Relaxed structures: Ni3In7 with Fe on 1 of 6 Ni sites and Pb on 4 of 14 In sites

The cell and atoms relaxed within their starting symmetry. The learned potential PET-MAD chose the sites of any additives.

The crystal (FeIn10Ni5Pb4), relaxed in r2SCAN:
{"group": "I4mm", "cell": {"a": 9.425, "c": 9.316}, "sites": [["Fe", "2a", 0, 0, 0.6315], ["In", "4b", 0, 0.5, 0.2547], ["In", "8c", 0.1546, 0.1546, 0.1587], ["In", "8d", 0, 0.2557, 0.4966], ["Ni", "2a", 0, 0, 0.3626], ["Ni", "8d", 0, 0.3573, 0.0079], ["Pb", "8c", 0.1683, 0.1683, 0.8359]]}
